Relaxed surfaces of Y4C5 (Pbam)

Miller indices refer to the conventional cell with roughly a = 6.6 Å, b = 12.0 Å, c = 3.7 Å. A slab's termination, or an adsorbate's site, needn't be the most stable one. Unless it was free, the lattice is the bulk crystal's, which may come from another functional.

A (110) slab with O added as an adsorbate (C40OY32), relaxed in r2SCAN with the first 36 atoms held:
73
Lattice="7.3465 0 0 0 13.6593 0 0 0 26.1908" pbc="T T F"
C 1.837 11.985 6.688
C 5.51 11.985 6.688
C 1.837 13.247 6.738
C 5.51 13.247 6.738
Y 0 4.95 7.338
Y 3.673 4.95 7.338
Y 1.837 9.602 7.395
Y 5.51 9.602 7.395
Y 1.837 1.863 7.811
Y 5.51 1.863 7.811
C 1.837 7.211 7.762
C 5.51 7.211 7.762
C 1.837 6.041 8.392
C 5.51 6.041 8.392
Y 0 12.396 8.443
Y 3.673 12.396 8.443
C 0 3.193 8.869
C 3.673 3.193 8.869
C 0 10.026 8.918
C 3.673 10.026 8.918
C 1.837 0.268 9.53
C 5.51 0.268 9.53
Y 0 7.582 9.515
Y 3.673 7.582 9.515
Y 1.837 4.356 10.14
Y 5.51 4.356 10.14
C 1.837 12.868 10.348
C 5.51 12.868 10.348
Y 1.837 10.339 10.633
Y 5.51 10.339 10.633
Y 0 1.416 10.702
Y 3.673 1.416 10.702
C 1.837 7.982 11.159
C 5.51 7.982 11.159
C 1.837 6.693 11.464
C 5.51 6.693 11.464
C 5.509 2.868 12.229
C 1.836 2.861 12.26
C 1.837 1.562 12.528
C 5.51 1.581 12.556
Y 3.677 8.124 12.992
Y 7.342 8.124 12.992
Y 1.837 12.883 13.058
Y 5.51 12.875 13.061
C 1.837 10.354 13.345
C 5.51 10.374 13.354
Y 1.837 5.174 13.501
Y 5.51 5.19 13.608
C 1.837 9.297 14.139
C 5.51 9.29 14.145
Y 0.005 1.963 14.182
Y 3.668 1.963 14.182
C 3.674 6.385 14.768
C 7.346 6.384 14.767
C 0 13.19 14.787
C 3.674 13.191 14.787
C 1.836 3.491 15.248
Y 3.685 10.814 15.254
Y 7.335 10.814 15.254
C 5.51 3.506 15.401
Y 5.51 7.715 15.835
C 1.836 2.34 15.917
C 5.51 2.357 16.011
Y 1.837 7.592 15.951
Y 1.836 13.602 16.305
Y 5.51 13.578 16.306
Y 0.155 4.707 16.449
Y 3.518 4.707 16.449
C 1.838 9.937 16.947
C 5.511 9.946 16.972
C 1.837 11.2 16.994
C 5.51 11.21 17.017
O 1.836 5.778 17.287

A (110) slab with H added as an adsorbate (C40HY32), relaxed in RPBE with the first 48 atoms held:
73
Lattice="7.4107 0 0 0 13.7671 0 0 0 26.3192" pbc="T T F"
C 1.853 12.1 6.708
C 5.558 12.1 6.708
C 1.853 13.376 6.767
C 5.558 13.376 6.767
Y 0 4.973 7.364
Y 3.705 4.973 7.364
Y 1.853 9.711 7.426
Y 5.558 9.711 7.426
C 1.853 7.303 7.774
C 5.558 7.303 7.774
Y 1.853 1.888 7.854
Y 5.558 1.888 7.854
C 1.853 6.118 8.396
C 5.558 6.118 8.396
Y 0 12.511 8.478
Y 3.705 12.511 8.478
C 0 3.232 8.912
C 3.705 3.232 8.912
C 0 10.126 8.955
C 3.705 10.126 8.955
Y 0 7.67 9.547
Y 3.705 7.67 9.547
C 1.853 0.284 9.588
C 5.558 0.284 9.588
Y 1.853 4.419 10.182
Y 5.558 4.419 10.182
C 1.853 12.983 10.409
C 5.558 12.983 10.409
Y 1.853 10.436 10.686
Y 5.558 10.436 10.686
Y 0 1.46 10.758
Y 3.705 1.46 10.758
C 1.853 8.06 11.212
C 5.558 8.06 11.212
C 1.853 6.761 11.527
C 5.558 6.761 11.527
C 1.853 2.91 12.292
C 5.558 2.91 12.292
C 1.853 1.611 12.608
C 5.558 1.611 12.608
Y 0 8.211 13.061
Y 3.705 8.211 13.061
Y 1.853 13.003 13.133
Y 5.558 13.003 13.133
C 1.853 10.455 13.41
C 5.558 10.455 13.41
Y 1.853 5.252 13.637
Y 5.558 5.252 13.637
C 1.853 9.383 14.225
C 5.558 9.391 14.23
Y 3.711 2.004 14.267
Y 7.406 2.004 14.267
C 0.001 6.452 14.887
C 3.704 6.452 14.887
C 0.001 13.318 14.872
C 3.705 13.318 14.872
Y 0.001 10.926 15.345
Y 3.704 10.926 15.345
C 5.558 3.55 15.407
C 1.852 3.558 15.432
Y 5.558 7.74 15.972
Y 1.853 7.795 15.951
C 1.853 2.399 16.075
C 5.558 2.377 16.054
Y 1.853 13.722 16.393
Y 5.558 13.725 16.396
Y 3.76 4.733 16.479
Y 7.356 4.733 16.479
C 5.558 10.045 17.057
C 1.853 10.061 17.061
C 1.853 11.338 17.114
C 5.558 11.322 17.107
H 5.558 5.819 17.441

A (110) slab with H added as an adsorbate (C40HY32), relaxed in RPBE with the first 48 atoms held:
73
Lattice="7.4107 0 0 0 13.7671 0 0 0 26.3192" pbc="T T F"
C 1.853 12.1 6.708
C 5.558 12.1 6.708
C 1.853 13.376 6.767
C 5.558 13.376 6.767
Y 0 4.973 7.364
Y 3.705 4.973 7.364
Y 1.853 9.711 7.426
Y 5.558 9.711 7.426
C 1.853 7.303 7.774
C 5.558 7.303 7.774
Y 1.853 1.888 7.854
Y 5.558 1.888 7.854
C 1.853 6.118 8.396
C 5.558 6.118 8.396
Y 0 12.511 8.478
Y 3.705 12.511 8.478
C 0 3.232 8.912
C 3.705 3.232 8.912
C 0 10.126 8.955
C 3.705 10.126 8.955
Y 0 7.67 9.547
Y 3.705 7.67 9.547
C 1.853 0.284 9.588
C 5.558 0.284 9.588
Y 1.853 4.419 10.182
Y 5.558 4.419 10.182
C 1.853 12.983 10.409
C 5.558 12.983 10.409
Y 1.853 10.436 10.686
Y 5.558 10.436 10.686
Y 0 1.46 10.758
Y 3.705 1.46 10.758
C 1.853 8.06 11.212
C 5.558 8.06 11.212
C 1.853 6.761 11.527
C 5.558 6.761 11.527
C 1.853 2.91 12.292
C 5.558 2.91 12.292
C 1.853 1.611 12.608
C 5.558 1.611 12.608
Y 0 8.211 13.061
Y 3.705 8.211 13.061
Y 1.853 13.003 13.133
Y 5.558 13.003 13.133
C 1.853 10.455 13.41
C 5.558 10.455 13.41
Y 1.853 5.252 13.637
Y 5.558 5.252 13.637
C 1.854 9.386 14.23
C 5.557 9.386 14.23
Y 0 2.015 14.28
Y 3.705 2.002 14.268
C 0 6.423 14.732
C 3.705 6.456 14.948
C 0 13.322 14.872
C 3.705 13.319 14.868
Y 0 10.933 15.348
C 1.827 3.562 15.443
C 5.584 3.562 15.443
Y 3.705 10.927 15.351
Y 1.783 7.78 15.984
Y 5.628 7.78 15.984
C 1.859 2.385 16.073
C 5.551 2.385 16.073
Y 3.705 4.678 16.447
Y 1.854 13.728 16.395
Y 5.557 13.728 16.395
Y 0 4.839 16.456
C 1.855 10.067 17.058
C 5.556 10.067 17.058
C 1.853 11.344 17.112
C 5.558 11.344 17.112
H 0 6.841 17.43

A (110) slab with OH added as an adsorbate (C40HOY32), relaxed in RPBE with the first 48 atoms held:
74
Lattice="7.4107 0 0 0 13.7671 0 0 0 26.3192" pbc="T T F"
C 1.853 12.1 6.708
C 5.558 12.1 6.708
C 1.853 13.376 6.767
C 5.558 13.376 6.767
Y 0 4.973 7.364
Y 3.705 4.973 7.364
Y 1.853 9.711 7.426
Y 5.558 9.711 7.426
C 1.853 7.303 7.774
C 5.558 7.303 7.774
Y 1.853 1.888 7.854
Y 5.558 1.888 7.854
C 1.853 6.118 8.396
C 5.558 6.118 8.396
Y 0 12.511 8.478
Y 3.705 12.511 8.478
C 0 3.232 8.912
C 3.705 3.232 8.912
C 0 10.126 8.955
C 3.705 10.126 8.955
Y 0 7.67 9.547
Y 3.705 7.67 9.547
C 1.853 0.284 9.588
C 5.558 0.284 9.588
Y 1.853 4.419 10.182
Y 5.558 4.419 10.182
C 1.853 12.983 10.409
C 5.558 12.983 10.409
Y 1.853 10.436 10.686
Y 5.558 10.436 10.686
Y 0 1.46 10.758
Y 3.705 1.46 10.758
C 1.853 8.06 11.212
C 5.558 8.06 11.212
C 1.853 6.761 11.527
C 5.558 6.761 11.527
C 1.853 2.91 12.292
C 5.558 2.91 12.292
C 1.853 1.611 12.608
C 5.558 1.611 12.608
Y 0 8.211 13.061
Y 3.705 8.211 13.061
Y 1.853 13.003 13.133
Y 5.558 13.003 13.133
C 1.853 10.455 13.41
C 5.558 10.455 13.41
Y 1.853 5.252 13.637
Y 5.558 5.252 13.637
C 1.853 9.394 14.232
C 5.558 9.384 14.227
Y 0.006 2.002 14.271
Y 3.701 2.002 14.271
C 0.005 6.454 14.889
C 3.7 6.453 14.888
C 0 13.316 14.87
C 3.706 13.316 14.87
Y 3.708 10.924 15.348
Y 7.409 10.924 15.349
C 1.853 3.558 15.408
C 5.558 3.556 15.436
Y 5.557 7.793 15.948
C 1.852 2.378 16.044
Y 1.853 7.734 15.974
C 5.558 2.394 16.075
Y 1.853 13.725 16.394
Y 5.558 13.719 16.393
Y 0.051 4.748 16.5
Y 3.654 4.748 16.5
C 1.854 10.039 17.066
C 5.558 10.057 17.065
C 1.854 11.318 17.109
C 5.558 11.335 17.119
O 1.853 5.832 17.667
H 1.857 6.101 18.598
